Relaxed structures: Pnma ScAlO3(100) on F-43m ZnSe(110)

2 cells of ScAlO3(100) on 3 of ZnSe(110), with [010] along [1-1-2]; the film is strained by −0.8% and −3.8% in the plane and +1.7% along its normal. The learned potential PET-MAD placed the film on the substrate, for up to three pairs of terminations. DFT then relaxed up to 6 Å on each side of the interface, with the rest of the substrate held and the rest of the film rigid, and the same atoms of each slab alone.

The interface (28 Al, 84 O, 28 Sc, 30 Se and 30 Zn atoms), relaxed in r2SCAN+rVV10:
200
Lattice="3.9914 5.6447 0 -7.9828 5.6447 0 0 0 51.2" pbc="T T F"
Se -3.995 4.356 6.632
Se -0.003 4.356 6.632
Se -3.995 10.001 6.632
Zn -2 3.236 7.264
Zn 1.991 3.236 7.264
Zn -2 8.88 7.264
Zn -3.991 5.633 8.701
Zn 0.001 5.633 8.701
Zn -3.991 11.277 8.701
Se -5.988 7.052 8.802
Se -1.996 7.052 8.802
Se 1.995 7.052 8.802
Zn -1.994 2.833 10.8
Zn 1.997 2.833 10.8
Se -3.991 4.252 10.757
Se 0 4.252 10.757
Zn -1.994 8.478 10.8
Se -3.991 9.897 10.757
Zn 0 0 12.77
Se -1.996 1.411 12.77
Zn -3.991 5.645 12.77
Zn 0 5.645 12.77
Se -5.987 7.056 12.77
Se -1.996 7.056 12.77
Zn -1.996 2.822 14.766
Zn 1.996 2.822 14.766
Se -3.991 4.234 14.766
Se 0 4.234 14.766
Zn -1.996 8.467 14.766
Se -3.991 9.878 14.766
Zn 0 0 16.762
Se -1.996 1.411 16.762
Zn -3.991 5.645 16.762
Zn 0 5.645 16.762
Se -5.987 7.056 16.762
Se -1.996 7.056 16.762
Zn -1.996 2.822 18.757
Zn 1.996 2.822 18.757
Se -3.991 4.234 18.757
Se 0 4.234 18.757
Zn -1.996 8.467 18.757
Se -3.991 9.878 18.757
Zn 0.007 0.029 20.69
Zn -0.019 5.667 20.737
Se -5.954 7.019 20.685
Se -2.003 1.42 20.779
Se -1.98 7.075 20.773
Zn -3.94 5.565 20.852
Zn 1.911 2.925 22.529
Se -3.891 9.701 22.553
Se -0.115 4.263 22.745
Zn -1.727 8.494 22.749
Zn -2.109 2.857 22.784
Se -3.932 4.423 22.999
Zn -7.804 5.88 23.974
Se 2.063 6.756 24.605
Se -6.25 7.476 24.623
Zn -0.022 5.516 24.828
Se -1.736 7.335 24.967
Zn -4.107 6.821 25.276
O 0.248 5.278 26.817
O -5.347 5.575 26.912
O -3.79 8.046 26.945
O -1.437 2.877 27.025
Sc 2.038 6.558 27.319
Sc -1.951 9.187 27.32
O 1.634 2.457 27.548
O -2.41 5.318 27.491
Al -0.925 6.277 27.829
O 0.377 7.606 27.845
O -3.56 10.374 27.806
Al -2.777 3.629 27.934
Al -6.729 6.386 27.865
Al -4.904 9.081 27.915
Sc 0.099 3.584 28.057
Sc -3.927 6.384 28.2
O 2.082 4.785 28.741
O -0.359 1.259 28.777
O -4.382 4.096 28.819
O -1.937 7.597 28.775
O -0.401 5.559 29.441
O -1.984 3.366 29.54
O -5.918 6.177 29.483
O -4.392 8.39 29.512
Sc -0.012 7.868 30.025
Sc -4.004 10.703 30.015
O 0.563 3.237 30.188
O -3.417 6.046 30.235
Al -0.9 2.161 30.426
Al 1.088 4.975 30.408
Al -4.894 4.97 30.46
Al -2.908 7.801 30.457
O 1.612 6.72 30.638
O -2.392 9.554 30.658
Sc -1.818 4.932 30.888
Sc -5.845 7.758 30.879
O 0.1 0.947 31.461
O -3.913 3.756 31.49
O 2.564 4.44 31.459
O -1.423 7.256 31.465
O -1.429 3.022 32.087
O 0.101 5.179 32.088
O -5.421 5.845 32.087
O -3.89 8.001 32.088
Sc 2.154 6.342 32.702
Sc -1.837 9.164 32.702
O 1.602 2.498 32.879
O -2.389 5.32 32.879
Al -2.91 3.57 33.108
Al -6.901 6.392 33.108
Al -0.915 6.393 33.108
Al -4.907 9.215 33.108
O 0.561 7.463 33.336
O -3.431 10.286 33.336
Sc 0.011 3.623 33.51
Sc -3.981 6.446 33.51
O -0.399 1.296 34.128
O -4.39 4.118 34.128
O 2.06 4.787 34.126
O -1.931 7.609 34.126
O -1.93 3.375 34.744
O -0.4 5.529 34.744
O -5.922 6.198 34.744
O -4.392 8.351 34.744
Sc 0.009 7.857 35.36
Sc -3.983 10.68 35.36
O 0.561 3.231 35.536
O -3.431 6.053 35.536
Al -0.916 2.16 35.763
Al -4.907 4.982 35.763
Al 1.081 4.982 35.763
Al -2.91 7.804 35.763
O 1.601 6.733 35.993
O -2.39 9.555 35.993
Sc -1.838 4.93 36.17
Sc -5.829 7.752 36.17
O 0.102 0.945 36.783
O -3.89 3.768 36.783
O 2.562 4.435 36.784
O -1.43 7.257 36.784
O -1.429 3.022 37.402
O 0.101 5.179 37.402
O -5.421 5.845 37.402
O -3.89 8.001 37.402
Sc 2.154 6.342 38.016
Sc -1.837 9.164 38.016
O 1.602 2.498 38.194
O -2.389 5.32 38.194
Al -2.91 3.57 38.423
Al -6.901 6.392 38.423
Al -0.915 6.393 38.423
Al -4.907 9.215 38.423
O 0.561 7.463 38.65
O -3.431 10.286 38.65
Sc 0.011 3.623 38.825
Sc -3.981 6.446 38.825
O -0.399 1.296 39.442
O -4.39 4.118 39.442
O 2.06 4.787 39.441
O -1.931 7.609 39.441
O -1.915 3.373 40.042
O -0.4 5.522 40.043
O -5.907 6.196 40.042
O -4.391 8.344 40.043
Sc 0.013 7.854 40.648
Sc -3.979 10.676 40.648
O 0.55 3.239 40.898
O -3.441 6.061 40.898
Al -0.938 2.15 41.084
Al -4.93 4.972 41.084
Al 1.081 5.006 41.084
Al -2.91 7.829 41.084
O 1.586 6.741 41.34
O -2.406 9.563 41.34
Sc -1.803 4.903 41.479
Sc -5.794 7.726 41.479
O 0.121 0.955 42.028
O -3.87 3.778 42.028
O 2.56 4.405 42.026
O -1.431 7.228 42.026
O -1.473 3.04 42.709
O 0.061 5.212 42.706
O -5.464 5.863 42.709
O -3.93 8.035 42.706
Sc 2.067 6.404 43.51
Sc -1.925 9.226 43.51
Al -3.07 3.549 43.628
Al -7.061 6.371 43.628
Al -0.949 6.55 43.626
Al -4.94 9.372 43.626
O -2.176 5.167 43.708
O -6.167 7.99 43.708
Sc 0.178 3.503 44.012
Sc -3.813 6.326 44.012
O 0.512 7.5 44.09
O -3.479 10.322 44.09
O -0.387 1.581 44.58
O -4.378 4.403 44.58
O 1.801 4.677 44.577
O -2.191 7.5 44.577

The strained slab of Pnma ScAlO3(100) alone (28 Al, 84 O and 28 Sc atoms), relaxed in r2SCAN+rVV10:
140
Lattice="3.9914 5.6447 0 -7.9828 5.6447 0 0 0 30.72" pbc="T T F"
O -3.614 8.123 6.55
O -1.432 2.741 6.551
O 0.378 5.301 6.55
O -5.423 5.564 6.551
O 1.669 2.468 7.03
O -2.323 5.291 7.03
Sc 2.003 6.466 7.097
Sc -1.988 9.288 7.097
O 0.355 7.63 7.41
O -3.636 10.453 7.411
Al -2.737 3.602 7.491
Al -0.869 6.244 7.491
Al -6.728 6.424 7.491
Al -4.86 9.066 7.491
Sc 0.111 3.571 7.609
Sc -3.881 6.394 7.61
O -0.341 1.286 8.414
O -4.333 4.109 8.415
O 2.113 4.756 8.414
O -1.879 7.578 8.414
O -1.936 3.369 9.092
O -0.382 5.565 9.091
O -5.928 6.192 9.093
O -4.374 8.387 9.091
Sc -0.008 7.888 9.637
Sc -4 10.71 9.637
O 0.591 3.229 9.78
O -3.4 6.052 9.78
Al -0.876 2.176 10.034
Al -4.867 4.998 10.035
Al 1.096 4.964 10.035
Al -2.895 7.786 10.035
O 1.628 6.73 10.22
O -2.364 9.553 10.22
Sc -1.826 4.94 10.479
Sc -5.818 7.762 10.478
O 0.105 0.952 11.077
O -3.886 3.774 11.077
O 2.578 4.446 11.075
O -1.413 7.268 11.075
O -1.413 3.028 11.683
O 0.118 5.184 11.684
O -5.404 5.85 11.683
O -3.874 8.007 11.684
Sc 2.171 6.348 12.297
Sc -1.821 9.17 12.297
O 1.619 2.503 12.475
O -2.373 5.326 12.475
Al -2.893 3.575 12.704
Al -6.885 6.398 12.704
Al -0.899 6.399 12.704
Al -4.89 9.221 12.704
O 0.578 7.469 12.932
O -3.414 10.291 12.932
Sc 0.027 3.629 13.106
Sc -3.964 6.452 13.106
O -0.383 1.302 13.724
O -4.374 4.124 13.724
O 2.077 4.793 13.722
O -1.915 7.615 13.722
O -1.914 3.381 14.34
O -0.384 5.534 14.34
O -5.905 6.204 14.34
O -4.375 8.357 14.34
Sc 0.025 7.863 14.956
Sc -3.966 10.686 14.956
O 0.577 3.236 15.132
O -3.414 6.059 15.132
Al -0.899 2.166 15.359
Al -4.891 4.988 15.359
Al 1.098 4.988 15.359
Al -2.893 7.81 15.359
O 1.618 6.739 15.589
O -2.374 9.561 15.589
Sc -1.821 4.936 15.766
Sc -5.813 7.758 15.766
O 0.118 0.951 16.379
O -3.873 3.773 16.379
O 2.578 4.441 16.38
O -1.413 7.263 16.38
O -1.413 3.028 16.998
O 0.118 5.184 16.998
O -5.404 5.85 16.998
O -3.874 8.007 16.998
Sc 2.171 6.348 17.612
Sc -1.821 9.17 17.612
O 1.619 2.503 17.79
O -2.373 5.326 17.79
Al -2.893 3.575 18.018
Al -6.885 6.398 18.018
Al -0.899 6.399 18.019
Al -4.89 9.221 18.019
O 0.578 7.469 18.246
O -3.414 10.291 18.246
Sc 0.027 3.629 18.421
Sc -3.964 6.452 18.421
O -0.383 1.302 19.038
O -4.374 4.124 19.038
O 2.077 4.793 19.036
O -1.915 7.615 19.036
O -1.899 3.379 19.638
O -0.383 5.528 19.639
O -5.89 6.202 19.638
O -4.375 8.35 19.639
Sc 0.029 7.859 20.244
Sc -3.962 10.682 20.244
O 0.567 3.245 20.494
O -3.425 6.067 20.494
Al -0.922 2.155 20.68
Al -4.913 4.978 20.68
Al 1.098 5.012 20.68
Al -2.894 7.835 20.68
O 1.602 6.747 20.935
O -2.389 9.569 20.935
Sc -1.786 4.909 21.075
Sc -5.777 7.731 21.075
O 0.138 0.961 21.624
O -3.854 3.784 21.624
O 2.577 4.411 21.622
O -1.415 7.233 21.622
O -1.456 3.046 22.305
O 0.078 5.218 22.302
O -5.448 5.868 22.305
O -3.914 8.041 22.302
Sc 2.083 6.41 23.105
Sc -1.908 9.232 23.105
Al -3.053 3.554 23.224
Al -7.044 6.377 23.224
Al -0.932 6.556 23.222
Al -4.923 9.378 23.222
O -2.159 5.173 23.304
O -6.151 7.995 23.304
Sc 0.195 3.509 23.608
Sc -3.797 6.331 23.608
O 0.529 7.505 23.685
O -3.463 10.328 23.685
O -0.37 1.587 24.176
O -4.362 4.409 24.176
O 1.817 4.683 24.173
O -2.174 7.505 24.173
